Relaxed structures from a DFT study of the Al-terminated θ-CuAl2(110) / 4 atomic planes of hcp Ti(0001) / Al-terminated θ-CuAl2(110) junction

They can include metastable forms and reference structures, such as a clean host or a free molecule. Learned potentials proposed many of the starting structures, and made any amorphous part.

The stack (Al20Cu12Ti12), relaxed in r2SCAN under constraints:
44
Lattice="4.8947 0 0 -2.4473 4.297 0 0 0 44" pbc="T T F"
Al 2.447 2.929 6.5
Cu 1.224 0.78 7.237
Cu 3.671 0.78 7.237
Al 0 2.929 7.974
Al 2.447 1.565 9.33
Al 2.447 4.292 9.33
Al 0 2.929 10.685
Cu 1.224 0.782 11.405
Cu 3.671 0.782 11.405
Al 2.447 2.93 12.055
Al 2.448 0.067 13.498
Al 0.001 1.515 13.495
Al 2.446 2.94 14.674
Cu 1.225 0.792 15.702
Cu 3.673 0.791 15.703
Al 0.002 2.941 15.855
Ti 2.447 2.939 17.503
Ti 2.453 0.089 18.11
Ti 0.011 1.501 18.111
Ti 1.706 4.293 20.249
Ti 1.706 1.583 20.258
Ti -0.86 2.945 20.263
Ti 0.096 1.531 22.74
Ti 2.425 2.891 22.744
Ti 2.423 0.181 22.753
Ti 4.124 0.087 24.892
Ti -0.776 2.973 24.892
Ti 1.683 1.533 25.5
Al -0.765 1.531 27.148
Cu -1.989 3.679 27.301
Cu 0.458 3.68 27.299
Al 1.684 1.533 28.328
Al 4.132 0.111 29.506
Al -0.763 2.96 29.506
Al 1.691 1.538 30.948
Cu -1.982 3.686 31.598
Cu 0.465 3.686 31.597
Al -0.757 1.537 32.317
Al 1.69 0.174 33.673
Al 1.69 2.901 33.673
Al -0.757 1.537 35.028
Cu -1.981 3.686 35.766
Cu 0.467 3.686 35.766
Al 1.69 1.537 36.503

The stack (Al20Cu12Ti12), relaxed in r2SCAN under constraints:
44
Lattice="4.8947 0 0 -2.4473 4.297 0 0 0 44" pbc="T T F"
Al 2.447 2.929 6.5
Cu 1.224 0.78 7.237
Cu 3.671 0.78 7.237
Al 0 2.929 7.974
Al 2.447 1.565 9.33
Al 2.447 4.292 9.33
Al 0 2.929 10.685
Cu 1.222 0.779 11.405
Cu 3.669 0.778 11.401
Al 2.448 2.927 12.047
Al 2.442 0.043 13.497
Al -0.011 1.492 13.501
Al 2.436 2.917 14.655
Cu 1.212 0.768 15.69
Cu 3.658 0.764 15.706
Al -0.011 2.914 15.89
Ti 2.452 2.906 17.408
Ti 0.035 1.376 18.147
Ti 2.363 0.138 18.151
Ti 3.466 1.989 20.123
Ti 1.169 3.372 20.091
Ti 1.068 0.553 20.702
Ti 4.05 0.613 22.725
Ti 2.008 2.257 22.668
Ti -0.455 3.211 22.684
Ti 1.089 0.558 24.709
Ti 1.065 3.429 24.957
Ti 3.517 1.966 25.491
Al 1.072 1.873 27.093
Cu -0.155 4.045 27.27
Cu 2.302 4.046 27.267
Al 3.521 1.903 28.297
Al 1.071 0.489 29.472
Al 1.072 3.334 29.47
Al 3.516 1.913 30.915
Cu -0.155 4.063 31.564
Cu 2.294 4.064 31.565
Al 1.069 1.917 32.285
Al 3.516 0.553 33.64
Al -1.379 3.28 33.64
Al 1.069 1.917 34.996
Cu -0.155 4.065 35.733
Cu 2.292 4.065 35.733
Al 3.516 1.917 36.47

The stack (Al20Cu12Ti12), relaxed in r2SCAN under constraints:
44
Lattice="4.8947 0 0 -2.4473 4.297 0 0 0 44" pbc="T T F"
Al 2.447 2.929 6.5
Cu 1.224 0.78 7.237
Cu 3.671 0.78 7.237
Al 0 2.929 7.974
Al 2.447 1.565 9.33
Al 2.447 4.292 9.33
Al 0 2.929 10.685
Cu 1.227 0.779 11.406
Cu 3.674 0.781 11.406
Al 2.446 2.929 12.057
Al 2.46 0.056 13.498
Al 0.013 1.503 13.499
Al 2.467 2.928 14.674
Cu 1.244 0.781 15.703
Cu 3.691 0.778 15.703
Al 0.018 2.928 15.858
Ti 2.464 2.927 17.495
Ti 2.474 0.077 18.113
Ti 0.027 1.479 18.109
Ti 1.713 1.574 20.262
Ti -0.867 2.923 20.254
Ti 1.718 4.282 20.262
Ti 2.521 0.005 22.761
Ti 0.074 1.551 22.765
Ti 2.428 2.926 22.765
Ti 0.851 0.08 24.918
Ti 3.297 1.472 24.919
Ti 0.832 2.925 25.532
Al -1.607 2.925 27.173
Cu -0.381 0.777 27.329
Cu 2.066 0.776 27.329
Al 0.839 2.924 28.355
Al 0.849 0.053 29.532
Al 3.296 1.499 29.531
Al 0.856 2.926 30.97
Cu -0.369 0.777 31.624
Cu 2.078 0.777 31.624
Al -1.59 2.926 32.343
Al 0.857 1.562 33.699
Al 0.857 4.289 33.699
Al -1.59 2.926 35.055
Cu -0.366 0.777 35.792
Cu 2.081 0.777 35.792
Al 0.857 2.926 36.529

The stack (Al20Cu12Ti12, net moment 1.2 μB), relaxed in r2SCAN under constraints:
44
Lattice="4.8947 0 0 -2.4473 4.297 0 0 0 44" pbc="T T F"
Al 2.447 2.929 6.5
Cu 1.224 0.78 7.237
Cu 3.671 0.78 7.237
Al 0 2.929 7.974
Al 2.447 1.565 9.33
Al 2.447 4.292 9.33
Al 0 2.929 10.685
Cu 1.225 0.781 11.403
Cu 3.673 0.781 11.403
Al 2.447 2.929 12.049
Al 2.453 0.06 13.493
Al 0.006 1.51 13.492
Al 2.454 2.934 14.668
Cu 1.231 0.786 15.693
Cu 3.679 0.786 15.694
Al 0.008 2.934 15.849
Ti 2.456 2.938 17.496
Ti 2.457 0.087 18.102
Ti 0.015 1.5 18.112
Ti 1.702 4.285 20.246
Ti 1.711 1.573 20.261
Ti -0.858 2.944 20.263
Ti 0.099 1.524 22.739
Ti 2.425 2.896 22.741
Ti 2.434 0.183 22.756
Ti 4.126 0.083 24.9
Ti -0.774 2.968 24.891
Ti 1.679 1.53 25.506
Al -0.767 1.532 27.153
Cu -1.989 3.681 27.31
Cu 0.457 3.681 27.309
Al 1.682 1.533 28.335
Al 4.131 0.109 29.509
Al -0.763 2.957 29.51
Al 1.69 1.537 30.953
Cu -1.982 3.685 31.599
Cu 0.465 3.685 31.599
Al -0.757 1.537 32.317
Al 1.69 0.174 33.673
Al 1.69 2.901 33.673
Al -0.757 1.537 35.028
Cu -1.981 3.686 35.766
Cu 0.467 3.686 35.766
Al 1.69 1.537 36.503

One of the parted halves (Al10Cu6Ti12), relaxed in r2SCAN with the first 7 atoms held:
28
Lattice="4.8947 0 0 -2.4473 4.297 0 0 0 44" pbc="T T F"
Al 2.447 2.929 6.5
Cu 1.224 0.78 7.237
Cu 3.671 0.78 7.237
Al 0 2.929 7.974
Al 2.447 1.565 9.33
Al 2.447 4.292 9.33
Al 0 2.929 10.685
Cu 1.222 0.781 11.403
Cu 3.669 0.78 11.403
Al 2.446 2.929 12.049
Al 2.442 0.06 13.495
Al -0.005 1.507 13.494
Al 2.437 2.934 14.667
Cu 1.212 0.785 15.699
Cu 3.662 0.786 15.699
Al -0.009 2.931 15.849
Ti 2.441 2.941 17.488
Ti 2.434 0.087 18.09
Ti -0.006 1.515 18.126
Ti 1.675 4.277 20.234
Ti 1.725 1.575 20.252
Ti -0.871 2.98 20.277
Ti 0.045 1.507 22.704
Ti 2.354 2.95 22.737
Ti 2.427 0.211 22.758
Ti -0.803 2.968 24.831
Ti 4.102 0.136 24.933
Ti 1.621 1.571 25.148

One of the parted halves (Al10Cu6Ti12, net moment 3.9 μB), relaxed in r2SCAN with the first 7 atoms held:
28
Lattice="4.8947 0 0 -2.4473 4.297 0 0 0 44" pbc="T T F"
Al 2.447 2.929 6.5
Cu 1.224 0.78 7.237
Cu 3.671 0.78 7.237
Al 0 2.929 7.974
Al 2.447 1.565 9.33
Al 2.447 4.292 9.33
Al 0 2.929 10.685
Cu 1.223 0.78 11.405
Cu 3.671 0.779 11.405
Al 2.446 2.928 12.051
Al 2.446 0.053 13.496
Al -0.001 1.502 13.496
Al 2.443 2.925 14.67
Cu 1.22 0.776 15.698
Cu 3.668 0.776 15.698
Al -0.003 2.921 15.853
Ti 2.446 2.932 17.493
Ti 2.446 0.083 18.097
Ti 0 1.495 18.126
Ti 1.714 1.569 20.263
Ti -0.87 2.959 20.272
Ti 1.677 4.275 20.257
Ti -0.026 1.509 22.743
Ti 2.421 0.075 22.769
Ti 2.423 2.941 22.757
Ti 4.094 0.08 24.991
Ti 1.631 1.51 24.993
Ti -0.806 2.93 24.995

One of the parted halves (Al10Cu6), relaxed in r2SCAN with the first 7 atoms held:
16
Lattice="4.8947 0 0 -2.4473 4.297 0 0 0 44" pbc="T T F"
Al -0.757 1.537 32.317
Al 1.69 0.174 33.673
Al 1.69 2.901 33.673
Al -0.757 1.537 35.028
Cu -1.981 3.686 35.766
Cu 0.467 3.686 35.766
Al 1.69 1.537 36.503
Al -0.756 1.535 27.032
Cu -1.979 3.684 27.465
Cu 0.469 3.684 27.465
Al 1.692 1.536 28.107
Al 4.139 0.15 29.552
Al -0.756 2.924 29.552
Al 1.69 1.535 30.863
Cu -1.98 3.685 31.611
Cu 0.467 3.684 31.611
